Relaxed structures: F-43m NbRuSb(110) on P-43m Cu3VS4(110)

3 cells of NbRuSb(110) on 2 of Cu3VS4(110), with [1-1-2] along [1-10]; the film is strained by +0.3% and +0.3% in the plane and −0.2% along its normal. The learned potential PET-MAD placed the film on the substrate, for up to three pairs of terminations. DFT then relaxed up to 6 Å on each side of the interface, with the rest of the substrate held and the rest of the film rigid, and the same atoms of each slab alone.

The interface (36 Cu, 33 Nb, 33 Ru, 48 S, 33 Sb and 12 V atoms), relaxed in r2SCAN+rVV10:
195
Lattice="0 7.5549 0 -10.6843 0 0 0 0 60.48" pbc="T T F"
S -6.729 0.12 7.685
S -1.387 0.12 7.685
Cu -7.782 1.986 8.047
Cu -2.44 1.986 8.047
Cu -5.342 0.023 9.496
Cu 0 0.023 9.496
S -9.258 5.793 9.457
S -3.916 5.793 9.457
V -8.016 7.538 9.491
V -2.674 7.538 9.491
S -9.322 1.861 9.579
S -3.98 1.861 9.579
S -6.744 7.523 11.297
S -1.402 7.523 11.297
Cu -7.989 1.869 11.423
Cu -2.647 1.869 11.423
Cu -8.056 5.657 11.385
Cu -2.714 5.657 11.385
S -6.742 3.78 11.501
S -1.4 3.78 11.501
S -9.287 1.975 13.3
S -3.945 1.975 13.3
V -8.013 3.777 13.3
Cu -5.342 3.777 13.3
V -2.671 3.777 13.3
Cu 0 3.777 13.3
S -9.287 5.58 13.3
S -3.945 5.58 13.3
S -6.739 3.777 15.102
S -1.397 3.777 15.102
Cu -8.013 1.889 15.189
Cu -2.671 1.889 15.189
Cu -8.013 5.666 15.189
Cu -2.671 5.666 15.189
S -6.739 0 15.276
S -1.397 0 15.276
V -8.013 0 17.078
Cu -5.342 0 17.078
V -2.671 0 17.078
Cu 0 0 17.078
S -9.287 1.802 17.078
S -3.945 1.802 17.078
S -9.287 5.753 17.078
S -3.945 5.753 17.078
S -6.739 0 18.88
S -1.397 0 18.88
Cu -8.013 1.889 18.966
Cu -2.671 1.889 18.966
Cu -8.013 5.666 18.966
Cu -2.671 5.666 18.966
S -6.739 3.777 19.053
S -1.397 3.777 19.053
S -9.287 1.975 20.855
S -3.945 1.975 20.855
V -8.013 3.777 20.855
Cu -5.342 3.777 20.855
V -2.671 3.777 20.855
Cu 0 3.777 20.855
S -9.287 5.58 20.855
S -3.945 5.58 20.855
Cu -8.013 1.889 22.744
Cu -2.671 1.889 22.744
S -6.739 3.777 22.657
S -1.397 3.777 22.657
Cu -8.013 5.666 22.744
Cu -2.671 5.666 22.744
S -6.739 0 22.831
S -1.397 0 22.831
S -3.982 5.758 24.53
Cu -5.348 0.027 24.639
V -2.694 0.012 24.61
S -9.285 5.705 24.624
Cu -10.682 7.513 24.613
V -8.006 7.497 24.641
S -9.283 1.734 24.657
S -3.941 1.827 24.695
Cu -2.642 5.54 26.3
S -1.426 7.536 26.386
S -6.761 3.574 26.464
Cu -7.936 5.537 26.463
S -6.706 7.448 26.488
Cu -8.051 1.688 26.564
Cu -2.73 1.852 26.681
S -1.401 3.711 26.818
S -4.316 5.619 27.875
Cu -5.306 3.562 28.184
V -8.045 3.596 28.275
S -9.228 5.424 28.365
S -9.221 1.777 28.536
Cu -0.021 3.632 28.634
V -2.648 4.314 28.624
Cu -5.811 7.086 28.818
Cu -3.353 7.533 28.772
S -3.679 2.193 28.936
S -1.331 6.301 29.168
S -6.8 3.968 30.027
Ru -8.267 2.297 30.893
Nb -9.125 4.828 30.888
Nb -5.326 2.195 30.966
Sb -0.336 2.172 31.034
Ru -0.98 4.759 30.957
Sb -7.333 7.304 30.961
Sb -3.717 4.779 31.182
Nb -2.042 7.323 31.203
Ru -4.606 7.361 31.159
Nb -9.118 0.989 33.145
Sb -7.362 3.477 33.171
Ru -4.688 3.451 33.232
Nb -1.946 3.494 33.226
Ru -8.226 6.024 33.179
Nb -5.578 6.033 33.19
Sb -0.192 5.999 33.184
Sb -3.758 0.998 33.319
Ru -1.085 0.98 33.294
Ru -8.228 2.24 35.344
Nb -5.576 2.232 35.375
Sb -0.19 2.253 35.408
Nb -9.108 4.761 35.35
Sb -3.782 4.753 35.37
Ru -1.103 4.755 35.359
Sb -7.352 7.275 35.365
Ru -4.692 7.255 35.396
Nb -1.989 7.255 35.398
Nb -9.122 0.971 37.539
Sb -3.778 0.973 37.54
Ru -1.111 0.969 37.54
Sb -7.34 3.492 37.54
Ru -4.672 3.487 37.54
Nb -1.999 3.49 37.539
Ru -8.234 6.006 37.54
Nb -5.561 6.008 37.539
Sb -0.217 6.01 37.54
Ru -8.234 2.228 39.71
Nb -5.561 2.23 39.709
Sb -0.217 2.232 39.71
Nb -9.122 4.749 39.709
Ru -1.111 4.747 39.71
Sb -3.778 4.751 39.71
Sb -7.34 7.269 39.71
Ru -4.672 7.265 39.71
Nb -1.999 7.267 39.709
Nb -9.122 0.971 41.879
Sb -3.778 0.973 41.88
Ru -1.111 0.969 41.88
Sb -7.34 3.492 41.88
Ru -4.672 3.487 41.88
Nb -1.999 3.49 41.879
Ru -8.234 6.006 41.88
Nb -5.561 6.008 41.879
Sb -0.217 6.01 41.88
Nb -5.561 2.23 44.049
Nb -9.122 4.749 44.049
Nb -1.999 7.267 44.049
Ru -8.234 2.228 44.05
Sb -0.217 2.232 44.05
Ru -1.111 4.747 44.05
Sb -3.778 4.751 44.05
Sb -7.34 7.269 44.05
Ru -4.672 7.265 44.05
Nb -9.122 0.971 46.219
Sb -3.778 0.973 46.22
Ru -1.111 0.969 46.22
Sb -7.34 3.492 46.22
Ru -4.672 3.487 46.22
Nb -1.999 3.49 46.219
Ru -8.234 6.006 46.22
Nb -5.561 6.008 46.219
Sb -0.217 6.01 46.22
Ru -8.236 2.222 48.361
Nb -5.567 2.219 48.358
Sb -0.221 2.225 48.405
Nb -9.129 4.737 48.358
Sb -3.782 4.744 48.405
Ru -1.113 4.741 48.361
Sb -7.343 7.262 48.405
Ru -4.674 7.259 48.361
Nb -2.006 7.256 48.358
Sb -3.769 0.983 50.489
Sb -7.331 3.501 50.489
Sb -0.208 6.019 50.489
Ru -1.139 0.923 50.558
Nb -9.109 0.981 50.617
Ru -4.701 3.442 50.558
Nb -1.986 3.499 50.617
Ru -8.262 5.96 50.558
Nb -5.548 6.017 50.617
Ru -8.227 2.23 52.552
Nb -5.591 2.183 52.574
Nb -9.153 4.701 52.574
Ru -1.104 4.748 52.552
Nb -2.03 7.219 52.574
Ru -4.665 7.267 52.552
Sb -0.276 2.141 52.866
Sb -3.837 4.659 52.866
Sb -7.399 7.178 52.866

The strained slab of F-43m NbRuSb(110) alone (33 Nb, 33 Ru and 33 Sb atoms), relaxed in r2SCAN+rVV10:
99
Lattice="0 7.5549 0 -10.6843 0 0 0 0 35.84" pbc="T T F"
Sb -0.316 2.091 6.884
Sb -3.878 4.61 6.884
Sb -7.439 7.128 6.884
Ru -8.229 2.232 7.247
Nb -5.581 2.187 7.238
Nb -9.143 4.705 7.238
Ru -1.106 4.751 7.247
Nb -2.02 7.223 7.238
Ru -4.667 7.269 7.247
Ru -1.139 0.937 9.228
Nb -9.101 1.008 9.178
Ru -4.701 3.455 9.228
Nb -1.978 3.526 9.177
Ru -8.262 5.973 9.228
Nb -5.54 6.045 9.177
Sb -3.763 0.996 9.312
Sb -7.324 3.515 9.312
Sb -0.201 6.033 9.312
Ru -8.24 2.228 11.432
Nb -5.568 2.219 11.437
Sb -0.227 2.224 11.397
Nb -9.13 4.737 11.437
Sb -3.789 4.743 11.397
Ru -1.117 4.746 11.432
Sb -7.35 7.261 11.397
Ru -4.678 7.264 11.432
Nb -2.007 7.255 11.437
Nb -9.127 0.967 13.582
Sb -3.783 0.969 13.584
Ru -1.116 0.965 13.583
Sb -7.345 3.488 13.584
Ru -4.677 3.483 13.583
Nb -2.004 3.486 13.582
Ru -8.238 6.002 13.583
Nb -5.566 6.004 13.582
Sb -0.222 6.006 13.584
Ru -8.238 2.224 15.753
Nb -5.566 2.226 15.752
Sb -0.222 2.228 15.754
Nb -9.127 4.745 15.752
Sb -3.783 4.747 15.754
Ru -1.116 4.743 15.753
Sb -7.345 7.265 15.754
Ru -4.677 7.261 15.753
Nb -2.004 7.263 15.752
Nb -9.127 0.967 17.922
Sb -3.783 0.969 17.924
Ru -1.116 0.965 17.923
Sb -7.345 3.488 17.924
Ru -4.677 3.483 17.923
Nb -2.004 3.486 17.922
Ru -8.238 6.002 17.923
Nb -5.566 6.004 17.922
Sb -0.222 6.006 17.924
Ru -8.238 2.224 20.093
Nb -5.566 2.226 20.092
Sb -0.222 2.228 20.093
Nb -9.127 4.745 20.092
Sb -3.783 4.747 20.093
Ru -1.116 4.743 20.093
Sb -7.345 7.265 20.093
Ru -4.677 7.261 20.093
Nb -2.004 7.263 20.092
Nb -9.127 0.967 22.262
Sb -3.783 0.969 22.263
Ru -1.116 0.965 22.263
Sb -7.345 3.488 22.263
Ru -4.677 3.483 22.263
Nb -2.004 3.486 22.262
Ru -8.238 6.002 22.263
Nb -5.566 6.004 22.262
Sb -0.222 6.006 22.263
Ru -8.24 2.218 24.404
Nb -5.572 2.215 24.401
Sb -0.226 2.221 24.448
Nb -9.134 4.733 24.401
Sb -3.787 4.74 24.448
Ru -1.118 4.737 24.404
Sb -7.348 7.258 24.448
Ru -4.679 7.255 24.404
Nb -2.011 7.252 24.401
Sb -3.774 0.979 26.532
Sb -7.336 3.497 26.532
Sb -0.213 6.015 26.532
Ru -1.144 0.919 26.601
Ru -4.705 3.438 26.601
Ru -8.267 5.956 26.601
Nb -9.114 0.977 26.661
Nb -1.991 3.495 26.661
Nb -5.552 6.013 26.661
Ru -8.232 2.226 28.596
Nb -5.596 2.179 28.618
Nb -9.157 4.697 28.618
Ru -1.109 4.744 28.596
Nb -2.035 7.215 28.618
Ru -4.67 7.263 28.596
Sb -0.281 2.137 28.909
Sb -3.842 4.655 28.909
Sb -7.404 7.174 28.909
